Relaxed structures from a DFT study of these cases:
- MoF6 adsorbed on amorphous WO3 with 4.1 OH per nm² (a model of tungsten's native oxide)
- the reaction MoF6 → MoF5* + F* on amorphous WO3 with 4.1 OH per nm² (a model of tungsten's native oxide)
- the reaction O-H* + MoF6 → O-MoF5* + HF on amorphous WO3 with 4.1 OH per nm² (a model of tungsten's native oxide)

They can include metastable forms and reference structures, such as a clean host or a free molecule. Learned potentials proposed many of the starting structures, and made any amorphous part.

A slab (F6H6MoO75W24), relaxed in r2SCAN+rVV10 with the first 41 atoms held:
112
Lattice="13 0 0 -6.5 11.2583 0 0 0 30" pbc="T T F"
O 9.265 6.312 6
O 4.03 7.802 6.834
O 5.082 1.396 6.901
O 6.802 7.093 6.996
W 8.525 6.497 7.505
O 9.619 2.319 7.848
W 5.19 7.299 7.954
O -4.59 11.031 8.09
O 8.461 4.839 8.161
O -3.351 7.589 8.39
W 5.209 1.922 8.495
O -0.436 8.037 8.542
O 4.078 3.421 8.591
O 6.772 2.964 8.651
O 0 2.267 8.779
O 4.562 5.848 8.786
O 1.914 5.646 9.039
W 8.707 3.062 9.056
O 5.324 8.605 9.173
O 6.236 0.538 9.312
O -2.498 9.728 9.434
O 3.776 1.086 9.534
O 7.17 6.813 9.628
W -1.751 8.041 9.59
W 3.144 4.679 9.686
W -3.952 10.958 9.659
O -5.116 9.355 10.006
O -2.032 6.262 10.066
O 8.383 1.628 10.191
O 9.856 3.882 10.182
O 2.038 3.284 10.321
W 0.402 2.379 10.408
O 1.269 0.734 10.642
W 6.707 8.163 10.662
O -0.513 4.042 10.75
W 7.045 0.512 11.014
O 11.819 1.503 11.228
O 2.555 7.682 11.188
O 1.342 10.29 11.179
O 3.686 5.254 11.292
O -0.996 8.367 11.286
O 5.678 9.837 11.297
W -1.928 4.94 11.441
O 5.264 7.309 11.644
O 5.393 0.152 11.759
O -3.489 10.38 11.779
O 9.233 5.715 12.017
O 7.743 7.873 12.195
W 5.125 11.235 12.216
O -1.002 6.108 12.429
W 3.571 7.046 12.382
O 7.255 1.678 12.513
O 3.26 1.676 12.572
O 3.466 10.983 12.711
O 0.588 2.69 12.793
O 10.646 3.724 12.763
W 3.884 0.143 12.943
W -0.707 8.184 13.177
O -2.711 7.701 13.345
O 1.015 8.797 13.304
W 8.765 6.802 13.353
O 2.314 6.076 13.514
O 3.586 8.473 13.568
O -1.385 9.689 13.733
O 6.131 11.174 13.659
O 4.622 5.856 14.089
O 7.258 5.893 14.063
O 5.301 0.953 14.224
W 6.802 1.909 14.326
O 7.942 0.058 14.448
O 8.675 2.887 14.395
O 6.11 3.506 14.362
O 2.584 3.574 14.352
W 2.372 9.801 14.399
W 0.741 3.177 14.463
O -3.734 10.948 14.508
O 11.06 1.823 14.627
O 9.716 5.443 14.592
W 10.211 3.709 14.671
O -0.757 4.205 14.683
H -0.722 6.209 14.723
O -0.513 7.161 14.74
O 8.243 8.218 14.835
W 3.031 5.281 15.095
O 3.96 10.518 15.318
O 0.523 1.716 15.449
W 6.061 5.513 15.442
W 11.787 0.49 15.64
W -4.656 9.823 15.599
O 1.809 9.038 15.832
O 1.339 4.574 15.988
O 4.401 4.664 16.145
H 2.177 7.562 16.135
O 6.699 10.456 16.113
O 7.075 1.83 16.229
O 2.714 6.723 16.165
O 6.035 6.999 16.256
O 10.337 3.576 16.524
H 0.719 5.144 16.469
H 7.521 1.082 16.638
O 7.111 4.555 16.633
H 7.199 3.578 16.665
H 10.699 2.829 17.042
F -3.086 6.834 17.019
O -3.741 9.638 17.017
O 11.387 1.088 17.195
F -0.681 5.91 17.356
F -1.108 8.448 17.484
Mo -1.832 7.006 18.33
F -2.474 5.499 19.14
F -2.929 8.043 19.334
F -0.533 7.126 19.614

A slab (F6H6MoO75W24), relaxed in r2SCAN+rVV10 with the first 41 atoms held:
112
Lattice="13 0 0 -6.5 11.2583 0 0 0 30" pbc="T T F"
O 9.265 6.312 6
O 4.03 7.802 6.834
O 5.082 1.396 6.901
O 6.802 7.093 6.996
W 8.525 6.497 7.505
O 9.619 2.319 7.848
W 5.19 7.299 7.954
O -4.59 11.031 8.09
O 8.461 4.839 8.161
O -3.351 7.589 8.39
W 5.209 1.922 8.495
O -0.436 8.037 8.542
O 4.078 3.421 8.591
O 6.772 2.964 8.651
O 0 2.267 8.779
O 4.562 5.848 8.786
O 1.914 5.646 9.039
W 8.707 3.062 9.056
O 5.324 8.605 9.173
O 6.236 0.538 9.312
O -2.498 9.728 9.434
O 3.776 1.086 9.534
O 7.17 6.813 9.628
W -1.751 8.041 9.59
W 3.144 4.679 9.686
W -3.952 10.958 9.659
O -5.116 9.355 10.006
O -2.032 6.262 10.066
O 8.383 1.628 10.191
O 9.856 3.882 10.182
O 2.038 3.284 10.321
W 0.402 2.379 10.408
O 1.269 0.734 10.642
W 6.707 8.163 10.662
O -0.513 4.042 10.75
W 7.045 0.512 11.014
O 11.819 1.503 11.228
O 2.555 7.682 11.188
O 1.342 10.29 11.179
O 3.686 5.254 11.292
O -0.996 8.367 11.286
O 5.686 9.833 11.317
W -1.931 4.936 11.452
O 5.277 7.293 11.64
O 5.374 0.185 11.739
O -3.502 10.406 11.777
O 9.241 5.735 12.031
O 7.751 7.884 12.196
W 5.127 11.236 12.225
O -1.004 6.109 12.441
W 3.579 7.037 12.366
O 7.253 1.652 12.52
O 3.255 1.702 12.623
O 3.474 10.963 12.725
O 10.628 3.738 12.773
W 3.883 0.157 12.945
O 0.645 2.829 12.85
W -0.714 8.163 13.178
W 8.743 6.806 13.366
O -2.71 7.683 13.431
O 1.001 8.683 13.361
O 2.382 6.004 13.473
O 3.588 8.449 13.571
O -1.385 9.697 13.646
O 6.132 11.212 13.668
O 4.665 5.838 14.106
O 7.258 5.868 14.051
O 5.309 0.918 14.236
W 6.803 1.89 14.336
O 8.628 2.891 14.339
O 6.084 3.476 14.374
W 2.417 9.778 14.441
O 7.94 0 14.45
W 0.726 3.257 14.531
O -3.725 10.929 14.514
O 9.692 5.455 14.646
O 10.955 1.77 14.656
O 2.608 3.501 14.712
W 10.158 3.707 14.7
O -0.897 4.081 14.772
O -0.57 7.167 14.832
O 8.196 8.217 14.834
H -1.379 6.668 15.03
W 3.105 5.303 15.11
O 3.977 10.467 15.339
H 0.5 5.797 15.422
O 0.439 1.783 15.49
O 1.122 5.045 15.545
W 6.106 5.468 15.48
W -4.665 9.819 15.603
W 11.768 0.509 15.663
O 1.84 8.984 15.849
O 6.71 10.49 16.119
O 7.106 1.813 16.225
O 4.459 4.664 16.194
O 2.901 6.739 16.214
H 2.311 7.54 16.229
O 6.104 6.955 16.29
O 10.168 3.499 16.545
O 7.196 4.509 16.624
F -0.901 9.595 16.596
H 7.488 1.051 16.68
H 7.293 3.53 16.652
O -3.751 9.612 17.018
H 10.549 2.767 17.068
O 11.341 1.071 17.222
F 0.949 10.817 17.888
F 0.607 8.253 18.239
Mo -0.475 9.723 18.366
F -1.545 11.196 18.506
F -1.841 8.638 18.87
F 0.034 9.946 20.108

A slab (F6H6MoO75W24), relaxed in r2SCAN+rVV10 with the first 41 atoms held:
112
Lattice="13 0 0 -6.5 11.2583 0 0 0 30" pbc="T T F"
O 9.265 6.312 6
O 4.03 7.802 6.834
O 5.082 1.396 6.901
O 6.802 7.093 6.996
W 8.525 6.497 7.505
O 9.619 2.319 7.848
W 5.19 7.299 7.954
O -4.59 11.031 8.09
O 8.461 4.839 8.161
O -3.351 7.589 8.39
W 5.209 1.922 8.495
O -0.436 8.037 8.542
O 4.078 3.421 8.591
O 6.772 2.964 8.651
O 0 2.267 8.779
O 4.562 5.848 8.786
O 1.914 5.646 9.039
W 8.707 3.062 9.056
O 5.324 8.605 9.173
O 6.236 0.538 9.312
O -2.498 9.728 9.434
O 3.776 1.086 9.534
O 7.17 6.813 9.628
W -1.751 8.041 9.59
W 3.144 4.679 9.686
W -3.952 10.958 9.659
O -5.116 9.355 10.006
O -2.032 6.262 10.066
O 8.383 1.628 10.191
O 9.856 3.882 10.182
O 2.038 3.284 10.321
W 0.402 2.379 10.408
O 1.269 0.734 10.642
W 6.707 8.163 10.662
O -0.513 4.042 10.75
W 7.045 0.512 11.014
O 11.819 1.503 11.228
O 2.555 7.682 11.188
O 1.342 10.29 11.179
O 3.686 5.254 11.292
O -0.996 8.367 11.286
O 5.689 9.832 11.318
W -1.932 4.934 11.453
O 5.278 7.295 11.643
O 5.375 0.181 11.737
O -3.5 10.404 11.766
O 9.24 5.731 12.031
O 7.751 7.881 12.197
W 5.13 11.236 12.226
O -1.004 6.107 12.441
W 3.579 7.039 12.367
O 7.248 1.662 12.516
O 3.251 1.701 12.617
O 3.479 10.962 12.725
O 10.626 3.735 12.775
W 3.879 0.155 12.939
O 0.64 2.83 12.853
W -0.717 8.162 13.178
W 8.74 6.8 13.368
O -2.711 7.674 13.433
O 0.997 8.682 13.371
O 2.381 6.004 13.464
O 3.578 8.446 13.581
O -1.393 9.693 13.65
O 6.134 11.212 13.671
O 7.252 5.86 14.049
O 4.66 5.838 14.106
O 5.308 0.911 14.221
W 6.8 1.884 14.332
O 8.624 2.878 14.347
O 7.948 0.007 14.442
O 6.076 3.467 14.392
W 0.724 3.257 14.534
W 2.413 9.775 14.456
O -3.741 10.917 14.488
O 9.683 5.444 14.646
O 10.957 1.763 14.662
O 2.606 3.507 14.706
W 10.155 3.699 14.702
O -0.904 4.069 14.78
O -0.571 7.169 14.835
O 8.2 8.2 14.841
W 3.095 5.307 15.106
H -1.388 6.697 15.06
O 3.978 10.463 15.345
H 0.486 5.815 15.368
O 0.448 1.78 15.494
O 1.109 5.063 15.508
W 6.101 5.468 15.48
W -4.658 9.809 15.6
W 11.777 0.501 15.666
O 1.818 9.011 15.874
O 6.715 10.477 16.117
O 7.089 1.784 16.234
O 4.451 4.673 16.194
O 2.888 6.75 16.203
H 2.29 7.543 16.231
O 6.102 6.956 16.288
O 10.162 3.493 16.549
H 7.55 1.035 16.625
F 3.704 1.492 16.599
O 7.185 4.508 16.631
H 7.282 3.531 16.665
O -3.716 9.618 16.998
H 10.567 2.774 17.072
O 11.356 1.065 17.226
F 2.32 3.378 17.687
F 1.732 0.917 18.16
Mo 3.256 1.922 18.319
F 4.766 2.935 18.47
F 4.162 0.467 18.939
F 2.774 2.375 20.023

A slab (F6H6MoO75W24), relaxed in r2SCAN+rVV10 with the first 41 atoms held:
112
Lattice="13 0 0 -6.5 11.2583 0 0 0 30" pbc="T T F"
O 9.265 6.312 6
O 4.03 7.802 6.834
O 5.082 1.396 6.901
O 6.802 7.093 6.996
W 8.525 6.497 7.505
O 9.619 2.319 7.848
W 5.19 7.299 7.954
O -4.59 11.031 8.09
O 8.461 4.839 8.161
O -3.351 7.589 8.39
W 5.209 1.922 8.495
O -0.436 8.037 8.542
O 4.078 3.421 8.591
O 6.772 2.964 8.651
O 0 2.267 8.779
O 4.562 5.848 8.786
O 1.914 5.646 9.039
W 8.707 3.062 9.056
O 5.324 8.605 9.173
O 6.236 0.538 9.312
O -2.498 9.728 9.434
O 3.776 1.086 9.534
O 7.17 6.813 9.628
W -1.751 8.041 9.59
W 3.144 4.679 9.686
W -3.952 10.958 9.659
O -5.116 9.355 10.006
O -2.032 6.262 10.066
O 8.383 1.628 10.191
O 9.856 3.882 10.182
O 2.038 3.284 10.321
W 0.402 2.379 10.408
O 1.269 0.734 10.642
W 6.707 8.163 10.662
O -0.513 4.042 10.75
W 7.045 0.512 11.014
O 11.819 1.503 11.228
O 2.555 7.682 11.188
O 1.342 10.29 11.179
O 3.686 5.254 11.292
O -0.996 8.367 11.286
O 5.687 9.829 11.316
W -1.932 4.932 11.452
O 5.279 7.293 11.644
O 5.369 0.185 11.725
O -3.496 10.389 11.748
O 9.232 5.744 12.037
O 7.751 7.892 12.202
W 5.124 11.233 12.222
O -1.018 6.111 12.447
W 3.578 7.04 12.369
O 7.245 1.656 12.515
O 3.224 1.677 12.617
O 3.473 10.962 12.72
O 0.646 2.831 12.847
O 10.616 3.741 12.775
W 3.883 0.14 12.921
W -0.712 8.159 13.182
W 8.739 6.811 13.367
O 1.001 8.666 13.365
O 2.386 5.993 13.465
O -2.724 7.695 13.477
O 3.575 8.444 13.58
O -1.373 9.701 13.639
O 6.12 11.215 13.67
O 4.667 5.842 14.122
O 7.261 5.91 14.094
O 5.292 0.937 14.206
W 6.791 1.896 14.334
O 8.621 2.882 14.358
O 6.092 3.49 14.376
O -3.735 10.837 14.447
O 1.432 11.255 14.436
W 0.727 3.244 14.531
W 2.408 9.775 14.463
O 9.684 5.449 14.649
O 10.939 1.759 14.683
O 2.608 3.497 14.712
W 10.153 3.703 14.711
O -0.902 4.057 14.772
O -0.569 7.177 14.844
O 8.157 8.336 14.821
W 3.098 5.299 15.111
H -1.391 6.722 15.082
O 3.972 10.457 15.345
H 0.487 5.789 15.413
O 0.435 1.76 15.471
O 1.113 5.038 15.534
W 6.094 5.477 15.507
W 11.775 0.496 15.662
W -4.612 9.859 15.681
O 1.802 9.005 15.873
O 6.717 10.426 16.106
O 7.055 1.783 16.227
O 4.446 4.67 16.208
O 2.881 6.749 16.194
H 2.281 7.541 16.227
O 6.091 6.957 16.327
O 10.167 3.507 16.556
O 7.178 4.504 16.645
H 7.274 0.963 16.683
H 7.261 3.527 16.69
F -1.665 10.784 16.699
F 2.495 0.299 16.887
O -3.605 9.247 17.042
H 10.556 2.793 17.095
O 11.381 1.039 17.232
Mo -2.693 10.695 18.234
F 3.705 1.211 18.685
F -1.049 10.991 19.033
F -2.352 9.099 19.073
F -4.254 10.594 19.196

A slab (F6H6MoO75W24), relaxed in r2SCAN+rVV10 with the first 41 atoms held:
112
Lattice="13 0 0 -6.5 11.2583 0 0 0 30" pbc="T T F"
O 9.265 6.312 6
O 4.03 7.802 6.834
O 5.082 1.396 6.901
O 6.802 7.093 6.996
W 8.525 6.497 7.505
O 9.619 2.319 7.848
W 5.19 7.299 7.954
O -4.59 11.031 8.09
O 8.461 4.839 8.161
O -3.351 7.589 8.39
W 5.209 1.922 8.495
O -0.436 8.037 8.542
O 4.078 3.421 8.591
O 6.772 2.964 8.651
O 0 2.267 8.779
O 4.562 5.848 8.786
O 1.914 5.646 9.039
W 8.707 3.062 9.056
O 5.324 8.605 9.173
O 6.236 0.538 9.312
O -2.498 9.728 9.434
O 3.776 1.086 9.534
O 7.17 6.813 9.628
W -1.751 8.041 9.59
W 3.144 4.679 9.686
W -3.952 10.958 9.659
O -5.116 9.355 10.006
O -2.032 6.262 10.066
O 8.383 1.628 10.191
O 9.856 3.882 10.182
O 2.038 3.284 10.321
W 0.402 2.379 10.408
O 1.269 0.734 10.642
W 6.707 8.163 10.662
O -0.513 4.042 10.75
W 7.045 0.512 11.014
O 11.819 1.503 11.228
O 2.555 7.682 11.188
O 1.342 10.29 11.179
O 3.686 5.254 11.292
O -0.996 8.367 11.286
O 5.689 9.833 11.315
W -1.93 4.934 11.453
O 5.279 7.296 11.644
O 5.355 0.201 11.716
O -3.516 10.404 11.777
O 9.237 5.745 12.03
O 7.755 7.898 12.206
W 5.129 11.234 12.227
O -1.008 6.109 12.448
W 3.578 7.042 12.37
O 7.24 1.64 12.518
O 3.234 1.709 12.602
O 3.479 10.96 12.719
O 10.609 3.743 12.775
W 3.885 0.171 12.918
O 0.635 2.827 12.851
W -0.715 8.158 13.179
W 8.74 6.804 13.366
O 1 8.677 13.357
O 2.371 5.997 13.459
O -2.711 7.673 13.478
O 3.573 8.442 13.582
O -1.397 9.701 13.585
O 6.128 11.201 13.677
O 4.649 5.843 14.104
O 7.242 5.902 14.057
O 5.291 0.931 14.214
W 6.791 1.899 14.345
O 6.085 3.492 14.342
O 8.616 2.861 14.364
O 1.429 11.249 14.434
W 0.711 3.252 14.533
W 2.391 9.767 14.465
O -3.749 10.931 14.503
O 9.652 5.436 14.649
O 10.942 1.755 14.661
O 2.592 3.5 14.717
W 10.144 3.702 14.712
O -0.919 4.063 14.772
O -0.54 7.219 14.861
O 8.208 8.25 14.872
W 3.081 5.306 15.102
H -1.376 6.923 15.25
O 3.971 10.448 15.346
H 0.467 5.799 15.399
O 0.43 1.775 15.487
O 1.096 5.05 15.525
W 6.085 5.473 15.479
W -4.632 9.842 15.627
W 11.757 0.495 15.656
O 1.786 9 15.877
O 6.746 10.488 16.131
O 7.03 1.784 16.227
O 4.437 4.67 16.186
O 2.872 6.749 16.195
H 2.273 7.543 16.228
F -1.297 10.06 16.151
O 6.087 6.955 16.297
O 10.16 3.494 16.553
O 7.161 4.498 16.622
H 7.228 3.519 16.678
H 7.002 0.975 16.765
O -3.647 9.674 17.041
H 10.524 2.762 17.086
O 11.35 1.051 17.221
F -1.736 8.057 17.382
F 0.068 10.865 17.918
Mo -1.489 9.796 17.969
F 4.281 0.224 18.093
F -0.317 8.953 19.098
F -2.643 9.488 19.356

A slab (F6H6MoO75W24), relaxed in r2SCAN+rVV10 with the first 41 atoms held:
112
Lattice="13 0 0 -6.5 11.2583 0 0 0 30" pbc="T T F"
O 9.265 6.312 6
O 4.03 7.802 6.834
O 5.082 1.396 6.901
O 6.802 7.093 6.996
W 8.525 6.497 7.505
O 9.619 2.319 7.848
W 5.19 7.299 7.954
O -4.59 11.031 8.09
O 8.461 4.839 8.161
O -3.351 7.589 8.39
W 5.209 1.922 8.495
O -0.436 8.037 8.542
O 4.078 3.421 8.591
O 6.772 2.964 8.651
O 0 2.267 8.779
O 4.562 5.848 8.786
O 1.914 5.646 9.039
W 8.707 3.062 9.056
O 5.324 8.605 9.173
O 6.236 0.538 9.312
O -2.498 9.728 9.434
O 3.776 1.086 9.534
O 7.17 6.813 9.628
W -1.751 8.041 9.59
W 3.144 4.679 9.686
W -3.952 10.958 9.659
O -5.116 9.355 10.006
O -2.032 6.262 10.066
O 8.383 1.628 10.191
O 9.856 3.882 10.182
O 2.038 3.284 10.321
W 0.402 2.379 10.408
O 1.269 0.734 10.642
W 6.707 8.163 10.662
O -0.513 4.042 10.75
W 7.045 0.512 11.014
O 11.819 1.503 11.228
O 2.555 7.682 11.188
O 1.342 10.29 11.179
O 3.686 5.254 11.292
O -0.996 8.367 11.286
O 5.691 9.834 11.317
W -1.932 4.935 11.451
O 5.277 7.295 11.644
O 5.376 0.181 11.744
O -3.501 10.403 11.778
O 9.246 5.732 12.032
O 7.756 7.871 12.184
W 5.132 11.235 12.228
O -1.005 6.11 12.441
W 3.579 7.036 12.365
O 7.24 1.671 12.513
O 3.253 1.689 12.653
O 3.481 10.953 12.719
O 0.656 2.847 12.845
O 10.634 3.735 12.771
W 3.885 0.14 12.956
W -0.714 8.152 13.178
W 8.739 6.8 13.369
O 1.003 8.663 13.366
O 2.389 5.997 13.466
O -2.714 7.678 13.451
O 3.581 8.44 13.583
O -1.376 9.689 13.647
O 6.134 11.204 13.675
O 4.666 5.833 14.115
O 7.257 5.854 14.052
O 5.317 0.907 14.246
W 6.808 1.883 14.333
O 8.626 2.894 14.319
O 7.951 0 14.417
O 6.075 3.461 14.418
W 0.728 3.266 14.528
W 2.412 9.766 14.451
O -3.695 10.892 14.529
O 9.687 5.448 14.649
O 10.947 1.755 14.654
O 2.614 3.503 14.738
W 10.157 3.7 14.696
O -0.902 4.07 14.773
O -0.568 7.165 14.839
O 8.147 8.231 14.787
W 3.099 5.31 15.116
H -1.388 6.703 15.072
O 3.974 10.458 15.345
H 0.488 5.826 15.355
O 0.426 1.787 15.47
O 1.109 5.072 15.502
W 6.108 5.467 15.489
W -4.66 9.795 15.618
W 11.773 0.497 15.659
O 1.805 9.016 15.871
O 6.715 10.482 16.133
O 7.171 1.777 16.218
O 4.455 4.7 16.219
O 2.884 6.76 16.203
H 2.275 7.544 16.228
O 6.124 6.958 16.294
O 10.158 3.48 16.541
H 7.67 1.039 16.584
O 7.198 4.506 16.636
H 7.315 3.531 16.652
O -3.742 9.455 17.004
H 10.565 2.756 17.057
F 2.369 0.907 17.156
O 11.355 1.07 17.219
F 4.562 2.184 17.374
F 2.273 3.42 17.685
Mo 3.112 1.975 18.458
F 3.892 0.527 19.244
F 1.635 1.716 19.502
F 3.855 3.091 19.693

A slab (F5H5MoO75W24), relaxed in r2SCAN+rVV10 with the first 41 atoms held:
110
Lattice="13 0 0 -6.5 11.2583 0 0 0 30" pbc="T T F"
O 9.265 6.312 6
O 4.03 7.802 6.834
O 5.083 1.396 6.901
O 6.802 7.093 6.995
W 8.525 6.497 7.505
O 9.619 2.319 7.848
W 5.19 7.299 7.954
O -4.59 11.031 8.09
O 8.461 4.839 8.161
O -3.351 7.589 8.39
W 5.209 1.922 8.495
O -0.436 8.037 8.541
O 4.078 3.421 8.591
O 6.772 2.964 8.651
O 0 2.267 8.779
O 4.562 5.848 8.786
O 1.914 5.646 9.039
W 8.707 3.062 9.056
O 5.324 8.605 9.173
O 6.236 0.538 9.312
O -2.498 9.727 9.434
O 3.776 1.086 9.534
O 7.17 6.813 9.628
W -1.751 8.041 9.59
W 3.143 4.679 9.686
W -3.952 10.958 9.659
O -5.116 9.355 10.006
O -2.032 6.262 10.066
O 8.383 1.628 10.191
O 9.856 3.882 10.182
O 2.038 3.284 10.321
W 0.402 2.379 10.408
O 1.269 0.734 10.642
W 6.707 8.163 10.662
O -0.513 4.042 10.75
W 7.045 0.512 11.014
O 11.819 1.503 11.228
O 2.555 7.682 11.188
O 1.342 10.29 11.179
O 3.686 5.254 11.291
O -0.996 8.367 11.286
O 5.698 9.82 11.348
W -1.931 4.962 11.43
O 5.275 7.292 11.641
O 5.372 0.19 11.738
O -3.501 10.4 11.764
O 9.267 5.727 12.008
O 7.766 7.859 12.18
W 5.112 11.238 12.225
O -0.996 6.094 12.442
W 3.578 7.042 12.371
O 7.257 1.646 12.533
O 3.234 1.7 12.612
O 3.457 10.989 12.724
O 10.601 3.704 12.759
W 3.87 0.159 12.936
O 0.632 2.827 12.906
W -0.708 8.175 13.196
O 1.006 8.712 13.344
W 8.757 6.785 13.371
O -2.694 7.664 13.428
O 2.375 5.998 13.465
O 3.578 8.45 13.578
O 12.576 0.026 13.685
O -1.394 9.702 13.653
O 7.239 5.866 14.019
O 4.652 5.83 14.095
O 5.281 0.911 14.232
W 6.782 1.867 14.347
O 8.623 2.844 14.405
O 6.081 3.46 14.376
O 7.936 0.008 14.471
W 2.411 9.78 14.465
O -3.737 10.912 14.491
W 0.722 3.232 14.59
W 10.175 3.666 14.608
O 9.663 5.412 14.57
O 2.601 3.486 14.752
O -0.916 4.049 14.799
O -0.517 7.228 14.845
O 8.229 8.171 14.83
O 10.896 1.806 14.888
W 3.09 5.303 15.108
H -1.297 6.895 15.321
O 3.976 10.454 15.344
H 0.472 5.788 15.428
O 0.416 1.754 15.541
O 1.108 5.045 15.531
W 6.099 5.476 15.462
W -4.633 9.779 15.598
W 11.782 0.466 15.766
O 1.804 8.993 15.863
O 6.733 10.43 16.098
O 7.053 1.794 16.246
O 4.455 4.683 16.189
O 2.884 6.749 16.195
H 2.274 7.533 16.232
O 6.111 6.97 16.259
O 10.132 3.768 16.593
O 7.185 4.511 16.605
H 7.517 1.065 16.673
H 7.246 3.531 16.651
F -1.699 6.006 16.98
O -3.696 9.586 16.995
O 11.407 0.837 17.371
F -0.517 3.741 17.685
Mo -2.154 4.532 18.071
F 9.307 5.404 18.547
F 10.414 3.172 19.21
F -1.241 5.448 19.392

A slab (F5H5MoO75W24), relaxed in r2SCAN+rVV10 with the first 41 atoms held:
110
Lattice="13 0 0 -6.5 11.2583 0 0 0 30" pbc="T T F"
O 9.265 6.312 6
O 4.03 7.802 6.834
O 5.082 1.396 6.901
O 6.802 7.093 6.996
W 8.525 6.497 7.505
O 9.619 2.319 7.848
W 5.19 7.299 7.954
O -4.59 11.031 8.09
O 8.461 4.839 8.161
O -3.351 7.589 8.39
W 5.209 1.922 8.495
O -0.436 8.037 8.541
O 4.078 3.421 8.591
O 6.772 2.964 8.651
O 0 2.267 8.779
O 4.562 5.848 8.786
O 1.914 5.646 9.039
W 8.707 3.062 9.056
O 5.324 8.605 9.173
O 6.236 0.538 9.312
O -2.498 9.728 9.434
O 3.776 1.086 9.534
O 7.17 6.813 9.628
W -1.751 8.041 9.59
W 3.144 4.679 9.686
W -3.952 10.958 9.659
O -5.116 9.355 10.006
O -2.032 6.262 10.066
O 8.383 1.628 10.191
O 9.856 3.882 10.182
O 2.038 3.284 10.321
W 0.402 2.379 10.408
O 1.269 0.734 10.642
W 6.707 8.163 10.662
O -0.513 4.042 10.75
W 7.045 0.512 11.014
O 11.819 1.503 11.228
O 2.555 7.682 11.188
O 1.342 10.29 11.179
O 3.686 5.254 11.291
O -0.996 8.367 11.286
O 5.691 9.823 11.334
W -1.926 4.966 11.423
O 5.263 7.304 11.643
O 5.381 0.182 11.744
O -3.493 10.38 11.764
O 9.263 5.707 12.002
O 7.756 7.846 12.184
W 5.106 11.237 12.215
O -0.996 6.092 12.436
W 3.57 7.047 12.385
O 7.27 1.657 12.531
O 3.237 1.676 12.58
O 10.615 3.685 12.749
O 3.448 11.004 12.718
O 0.593 2.707 12.832
W 3.873 0.143 12.934
W -0.699 8.204 13.187
O -2.692 7.697 13.34
O 1.016 8.785 13.326
W 8.784 6.787 13.362
O 2.324 6.052 13.505
O 3.578 8.472 13.572
O 12.569 0.01 13.676
O -1.387 9.723 13.686
O 7.27 5.872 14.047
O 4.626 5.85 14.089
O 5.281 0.948 14.222
W 6.785 1.89 14.339
O 8.662 2.882 14.441
O 2.602 3.539 14.432
O 6.105 3.491 14.354
W 2.392 9.805 14.44
O 7.944 0.052 14.478
W 0.751 3.16 14.511
O 9.741 5.434 14.54
O -3.731 10.916 14.496
W 10.23 3.669 14.589
O -0.802 4.111 14.72
O -0.521 7.252 14.787
O -4.71 8.158 14.847
O 10.967 1.848 14.893
H -1.086 6.511 15.049
W 3.036 5.283 15.102
O 3.974 10.489 15.337
W 6.07 5.508 15.433
O 0.492 1.703 15.499
W -4.609 9.771 15.606
W 11.808 0.446 15.752
O 1.277 4.651 15.925
O 1.801 9.031 15.851
O 6.736 10.398 16.081
O 7.034 1.824 16.242
O 4.408 4.672 16.15
O 2.748 6.733 16.163
O 6.061 7.001 16.233
H 2.17 7.542 16.181
H 0.602 5.207 16.357
O 10.263 3.873 16.571
O 7.1 4.535 16.628
H 7.471 1.086 16.681
H 7.141 3.554 16.681
O -3.686 9.615 17.015
F -0.958 5.682 17.11
F -3.485 6.253 17.279
O 11.464 0.836 17.361
Mo -2.452 4.915 18.019
F -1.26 3.744 18.781
F 9.161 4.221 18.979
F -2.067 6.123 19.365
